Relaxed structures: InAs/In0.4375Al0.5625As0.75Sb0.25 on AlSb(001)

Each layer is strained to the substrate's lattice, and an alloy is one quasirandom cell.

Bulk In0.4375Al0.5625As0.75Sb0.25, strained in its (001) plane (9 Al, 12 As, 7 In and 4 Sb atoms), relaxed in r2SCAN+rVV10:
32
Lattice="8.7186 0 0 0 8.7186 0 0 0 11.4763" pbc="T T T"
In 8.591 4.271 0.736
Al 4.394 0.075 0.848
Al 8.68 0.083 0.814
In 4.49 4.294 0.787
As 2.168 8.681 2.092
As 6.546 0.055 2.213
Sb 2.157 4.427 2.286
As 6.568 4.323 2.418
Al 6.621 6.598 3.555
Al 2.08 6.713 3.603
In 2.195 2.052 3.737
Al 6.542 2.135 3.672
Sb 4.362 6.562 5.017
As 8.7 6.678 4.954
As 8.599 2.063 5.053
As 4.493 2.157 5.121
Al 8.674 0.002 6.4
In 8.693 4.375 6.384
Al 4.399 0.084 6.466
Al 4.39 4.269 6.464
As 2.166 0.046 7.642
As 6.549 8.651 7.738
As 2.268 4.296 7.773
As 6.453 4.401 7.873
In 2.203 6.571 9.141
Al 6.519 6.581 9.098
In 2.182 2.118 9.318
In 6.534 2.1 9.301
Sb 8.607 6.635 10.707
Sb 4.475 6.651 10.749
As 4.373 2.059 10.85
As 8.702 2.055 10.809

A superlattice of the two layers (14 Al, 42 As, 34 In and 6 Sb atoms), relaxed in r2SCAN:
96
Lattice="8.7186 0 0 0 8.7186 0 0 0 35.2183" pbc="T T T"
In 4.375 4.313 0.739
In 8.703 4.392 0.669
In 4.405 0.067 0.839
In 8.673 8.713 0.755
As 2.159 0.02 2.24
As 2.161 4.357 2.201
As 6.558 4.377 2.242
As 6.563 0.004 2.335
In 2.154 2.196 3.748
In 2.178 6.539 3.725
In 6.563 2.212 3.776
In 6.541 6.526 3.787
As 4.352 2.191 5.24
As 0.007 2.192 5.289
As 0.016 6.537 5.264
As 4.344 6.537 5.256
In 4.355 0.008 6.754
In 0.006 4.37 6.778
In 4.353 4.359 6.759
In 0.003 8.717 6.772
As 2.184 0 8.276
As 2.184 4.36 8.267
As 6.534 4.361 8.262
As 6.534 8.718 8.271
In 2.181 2.189 9.77
In 6.537 2.187 9.773
In 2.181 6.53 9.772
In 6.536 6.532 9.776
As 0.005 2.196 11.275
As 4.353 2.196 11.277
As 0.004 6.517 11.278
As 4.354 6.516 11.278
In 0.018 -0.001 12.745
In 4.34 8.714 12.739
In 0.003 4.354 12.819
In 4.354 4.356 12.819
As 6.534 8.716 14.19
As 6.537 4.35 14.331
As 2.183 8.708 14.264
As 2.18 4.357 14.354
In 6.541 6.599 15.748
In 2.191 2.136 15.812
In 6.524 2.108 15.76
In 2.178 6.571 15.83
As 8.693 2.038 17.275
As 4.381 2.058 17.326
As 4.399 6.647 17.295
As 8.678 6.649 17.3
In 8.603 4.327 18.623
In 4.477 4.366 18.68
Al 4.389 8.696 18.706
Al 8.686 8.718 18.695
As 2.173 8.647 19.972
As 6.541 0.01 20.074
Sb 2.155 4.433 20.188
As 6.568 4.34 20.288
Al 6.538 2.121 21.519
Al 6.622 6.591 21.452
Al 2.079 6.709 21.511
In 2.198 2.034 21.599
As 8.594 2.056 22.914
Sb 4.365 6.557 22.915
As 8.697 6.674 22.854
As 4.496 2.152 22.987
Al 8.672 0.006 24.283
Al 4.4 0.087 24.348
Al 4.392 4.259 24.347
In 8.692 4.362 24.271
As 2.167 0.05 25.525
As 6.547 8.658 25.625
As 2.271 4.291 25.661
As 6.45 4.398 25.761
In 2.206 6.574 27.027
Al 6.517 6.585 26.981
In 2.186 2.116 27.21
In 6.531 2.099 27.198
Sb 8.606 6.641 28.589
Sb 4.48 6.662 28.641
As 8.704 2.059 28.7
As 4.373 2.055 28.753
In 8.593 4.278 30.1
Al 4.399 0.077 30.239
Al 8.681 0.088 30.178
In 4.494 4.3 30.151
As 2.153 8.684 31.472
As 6.568 0.062 31.601
Sb 2.161 4.441 31.647
As 6.569 4.327 31.782
Al 6.642 6.594 32.926
Al 2.058 6.716 32.981
In 2.18 2.069 33.104
Al 6.556 2.152 33.062
Sb 4.365 6.599 34.336
As 8.695 6.6 34.346
As 4.483 2.146 34.452
As 8.608 2.155 34.46
